Relaxed point defects in BiNbO4 (Cmc21)

Each is one defect in a periodic cell, named by the atoms that it adds and removes. Nearby atoms may have rearranged, and its site needn't be the most stable one. Unless it was free, the lattice is the bulk crystal's, which may come from another functional.

Nb in place of one O atom (Bi8Nb9O31, charge +6, atomic moments summing to 0.8 μB), loosely relaxed in r2SCAN:
48
Lattice="-5.8723 -7.5509 0 -1.9574 7.5509 5.6441 -1.9574 7.5509 -5.6441" pbc="T T T"
O -4.138 4.589 -4.12
O -6.598 2.111 -3.792
O -5.979 -0.713 -3.5
O -3.807 7.187 -3.542
Bi -1.932 4.699 -2.956
Bi -5.648 5.721 -2.973
Nb -5.814 0.889 -2.568
Nb -7.71 3.354 -2.499
Nb -3.995 8.803 -2.49
O -3.971 1.254 -2.401
O -2.058 2.974 -1.36
O -7.635 5.075 -1.399
O -6.215 2.781 -1.324
O -3.35 10.424 -1.264
O -5.894 -2.666 -1.208
O -4.079 4.957 -1.181
O -6.271 0.222 -0.799
O -1.6 0.413 -0.796
O -3.51 7.833 -0.834
O -8.068 7.856 -0.741
Bi -5.904 -4.761 -0.139
Bi -4.109 2.996 -0.097
Bi -5.904 10.62 -0.044
Nb -5.918 -1.349 0.194
Nb -1.902 -1.126 0.176
Nb -7.878 6.186 0.166
Nb -4.004 6.333 0.203
O -3.868 -1.127 0.392
O -5.879 6.41 0.398
O -3.926 13.417 0.426
Bi -7.782 2.301 0.591
O -1.929 5.966 0.6
O -7.79 4.343 1.401
O -5.497 -3.006 1.518
O -3.914 4.581 1.503
O -4.037 10.18 1.618
O -5.719 2.611 1.694
O -1.43 2.593 1.897
O -5.805 -0.355 2.088
O -3.751 7.121 2.168
Bi -5.956 4.625 2.807
Bi -2.356 5.486 2.753
O -7.816 1.563 2.995
Nb -5.905 1.194 3.145
Nb -3.993 8.891 3.073
O -3.859 1.418 3.392
O -5.854 2.992 4.393
O -3.916 4.981 4.422

Nb in place of one Bi atom (Bi7Nb9O32, charge +2), loosely relaxed in r2SCAN:
48
Lattice="-5.8723 -7.5509 0 -1.9574 7.5509 5.6441 -1.9574 7.5509 -5.6441" pbc="T T T"
O -4.018 4.492 -4.078
O -6.274 2.715 -3.944
O -4.039 7.259 -3.671
O -5.705 -0.26 -3.615
Bi -2.009 4.677 -3.009
Bi -5.952 4.683 -2.756
Nb -5.893 1.301 -2.617
Nb -3.881 8.798 -2.631
O -3.869 1.664 -2.406
O -7.836 1.155 -2.226
O -5.879 3.05 -1.255
O -3.861 10.463 -1.222
O -1.531 2.777 -1.098
O -7.873 4.846 -1.128
O -3.815 4.832 -1.115
O -6.007 -2.562 -0.985
O -1.754 0.096 -0.949
O -7.814 7.726 -0.87
O -4.214 7.79 -0.857
O -5.702 0.516 -0.726
Nb -5.94 -4.23 0.028
Bi -4.012 2.863 -0.005
Bi -5.724 10.345 0.045
Nb -2.05 -1.349 0.224
Bi -7.799 2.778 0.162
Nb -7.868 6.236 0.249
Nb -3.905 6.294 0.189
O -3.916 -1.424 0.261
Nb -5.914 -1.011 0.315
O -1.985 6.499 0.44
O -5.893 5.831 0.541
O -3.899 13.536 0.689
O -5.917 -2.822 1.508
O -3.784 4.535 1.536
O -5.791 2.764 1.635
O -7.824 4.489 1.609
O -3.966 10.248 1.594
O -1.573 2.672 1.663
O -4.172 7.2 2.018
O -5.615 -0.244 2.081
Bi -5.79 4.806 2.559
O -7.819 1.301 2.691
Bi -1.961 4.616 2.969
Nb -3.89 8.722 3.049
Nb -5.888 1.327 3.119
O -3.934 1.722 3.233
O -3.857 4.719 4.539
O -6.395 2.789 4.579

Bi in place of one O atom (Bi9Nb8O31, charge +1), loosely relaxed in r2SCAN:
48
Lattice="-5.8723 -7.5509 0 -1.9574 7.5509 5.6441 -1.9574 7.5509 -5.6441" pbc="T T T"
O -6.007 2.28 -4.294
O -4.067 4.484 -3.918
O -6.107 -0.348 -3.493
O -3.864 7.148 -3.416
O -3.933 1.429 -2.795
Bi -1.893 4.702 -2.812
Nb -5.984 1.383 -2.642
Bi -5.709 5.088 -2.466
Nb -3.975 8.849 -2.457
O -7.81 1.429 -2.069
O -5.711 -2.211 -1.486
O -1.829 2.906 -1.418
O -5.712 3.149 -1.408
O -4.048 10.671 -1.398
O -3.761 4.914 -1.033
O -7.922 4.952 -1.007
O -7.879 7.808 -0.873
O -2.03 0.283 -0.795
O -5.378 0.683 -0.758
O -4.089 7.974 -0.658
Bi -5.815 -5.63 -0.336
Nb -5.738 -0.985 -0.075
Bi -7.906 2.948 -0.016
Bi -3.909 2.948 0.072
O -1.849 6.559 0.073
Bi -6.051 10.441 0.151
Nb -3.722 6.363 0.314
Nb -2.005 -1.173 0.419
Nb -7.709 6.364 0.392
O -5.849 6.18 0.458
O -4.013 13.6 0.456
O -3.993 -1.426 0.647
O -5.849 2.574 1.498
O -3.868 10.235 1.521
Bi -6.175 -3.416 1.632
O -1.525 2.298 1.58
O -7.803 4.551 1.574
O -3.721 4.593 1.578
O -5.972 -0.555 2.01
O -3.797 7.119 2.138
Nb -5.866 1.119 2.839
Bi -5.861 4.584 2.865
Nb -4.04 8.862 2.915
O -3.922 1.359 2.97
O -7.822 1.309 3.082
Bi -2.204 5.248 3.477
O -5.962 2.84 4.216
O -4.203 4.849 4.702

Bi in place of one O atom (Bi9Nb8O31, charge +3), loosely relaxed in r2SCAN:
48
Lattice="-5.8723 -7.5509 0 -1.9574 7.5509 5.6441 -1.9574 7.5509 -5.6441" pbc="T T T"
O -3.927 4.539 -3.988
O -6.248 3.024 -3.86
O -6.063 -0.034 -3.745
O -3.959 7.129 -3.416
O -3.995 1.591 -2.822
Bi -1.824 4.638 -2.746
Nb -6.017 1.524 -2.633
Bi -5.527 5.002 -2.464
Nb -4.001 8.784 -2.402
O -7.862 1.571 -2.165
O -5.756 -2.122 -1.549
O -1.775 2.848 -1.406
O -5.746 3.203 -1.259
O -3.74 4.929 -1.17
O -4.064 10.656 -1.239
O -7.897 4.929 -1.083
O -7.913 7.776 -0.904
O -2.108 0.282 -0.817
O -5.563 0.75 -0.78
O -3.752 7.899 -0.628
Bi -5.872 -5.858 -0.403
Nb -5.691 -0.949 -0.08
Bi -7.888 2.937 -0.011
Bi -3.953 2.852 0.098
Bi -6.006 10.472 0.112
O -5.77 6.181 0.231
O -1.724 6.08 0.347
Nb -7.619 6.34 0.347
O -4.006 13.706 0.272
Nb -1.994 -1.19 0.408
Nb -3.649 6.262 0.363
O -3.993 -1.536 0.508
Bi -6.374 -3.591 1.377
O -3.763 4.522 1.497
O -7.762 4.627 1.527
O -3.835 10.183 1.535
O -1.821 2.279 1.58
O -5.777 2.565 1.582
O -5.835 -0.485 1.95
O -3.948 7.083 2.122
Nb -5.858 1.116 2.882
Bi -5.83 4.556 2.942
Nb -4.105 8.828 2.891
O -7.847 1.187 3.105
O -3.93 1.356 3.315
Bi -2.079 5.206 3.594
O -6.063 2.838 4.293
O -4.127 4.839 4.649

Bi in place of one O atom (Bi9Nb8O31, charge -1), loosely relaxed in r2SCAN:
48
Lattice="-5.8723 -7.5509 0 -1.9574 7.5509 5.6441 -1.9574 7.5509 -5.6441" pbc="T T T"
O -5.753 2.217 -4.24
O -4.232 4.547 -4.095
O -5.511 -0.367 -3.467
O -4.117 7.088 -3.502
Bi -1.969 4.557 -2.798
Nb -5.718 1.345 -2.589
Nb -3.865 8.85 -2.604
O -7.782 1.27 -2.476
Bi -5.782 5.17 -2.402
O -3.811 1.643 -2.291
O -6.358 -1.958 -1.492
O -5.843 3.208 -1.457
O -3.809 10.589 -1.46
O -1.619 2.859 -1.382
O -7.863 4.956 -1.007
O -1.795 0.219 -0.866
O -3.544 4.857 -0.947
O -7.739 7.777 -0.809
O -4.12 7.792 -0.794
O -5.738 0.856 -0.58
Bi -5.842 -5.622 -0.134
Bi -7.759 2.937 -0.079
O -4.033 -1.182 -0.01
Nb -6.144 -0.915 0.021
Bi -5.995 10.42 0.043
Bi -3.848 2.845 0.083
Nb -2.224 -1.23 0.329
Nb -3.981 6.311 0.312
Nb -7.903 6.338 0.439
O -5.85 5.783 0.456
O -3.905 13.785 0.618
O -2.049 6.699 0.678
Bi -5.861 -3.306 1.447
O -2.045 2.107 1.355
O -3.964 10.067 1.496
O -5.779 2.729 1.608
O -7.868 4.475 1.608
O -3.724 4.507 1.71
O -5.539 -0.273 1.977
O -4.269 7.078 2.156
Bi -5.846 4.664 2.783
O -7.778 1.161 2.946
Nb -3.867 8.751 2.943
Nb -5.747 1.247 2.992
Bi -2.099 5.108 3.205
O -3.895 1.616 3.316
O -6.107 2.945 4.312
O -3.964 4.812 4.602

Bi in place of one O atom (Bi9Nb8O31, charge +2, atomic moments summing to 0.8 μB), loosely relaxed in r2SCAN:
48
Lattice="-5.8723 -7.5509 0 -1.9574 7.5509 5.6441 -1.9574 7.5509 -5.6441" pbc="T T T"
O -6.131 2.491 -4.205
O -4.028 4.501 -3.908
O -6.112 -0.274 -3.575
O -3.886 7.131 -3.393
O -3.957 1.434 -2.907
Bi -1.857 4.701 -2.798
Nb -6.004 1.409 -2.64
Bi -5.59 5.09 -2.421
Nb -3.988 8.839 -2.415
O -7.823 1.44 -2.08
O -5.69 -2.18 -1.513
O -1.856 2.897 -1.425
O -5.717 3.156 -1.423
O -4.061 10.649 -1.342
O -3.799 4.935 -1.082
O -7.915 4.942 -1.023
O -7.882 7.816 -0.877
O -2.071 0.294 -0.793
O -5.375 0.701 -0.777
O -4.014 7.953 -0.628
Bi -5.842 -5.673 -0.366
Nb -5.689 -0.969 -0.082
Bi -7.905 2.945 0.005
Bi -3.91 2.923 0.077
O -1.801 6.4 0.116
Bi -6.092 10.452 0.179
Nb -2.007 -1.156 0.434
O -5.821 6.165 0.397
Nb -3.682 6.34 0.363
Nb -7.68 6.358 0.37
O -4.018 13.632 0.385
O -3.986 -1.475 0.637
Bi -6.233 -3.477 1.54
O -5.833 2.576 1.51
O -3.682 4.569 1.539
O -3.851 10.238 1.527
O -1.605 2.289 1.581
O -7.787 4.572 1.57
O -5.961 -0.529 1.976
O -3.808 7.099 2.162
Nb -5.877 1.124 2.842
Bi -5.85 4.582 2.886
Nb -4.069 8.861 2.898
O -3.926 1.347 3.03
O -7.836 1.299 3.094
Bi -2.186 5.212 3.57
O -5.992 2.848 4.233
O -4.173 4.852 4.71
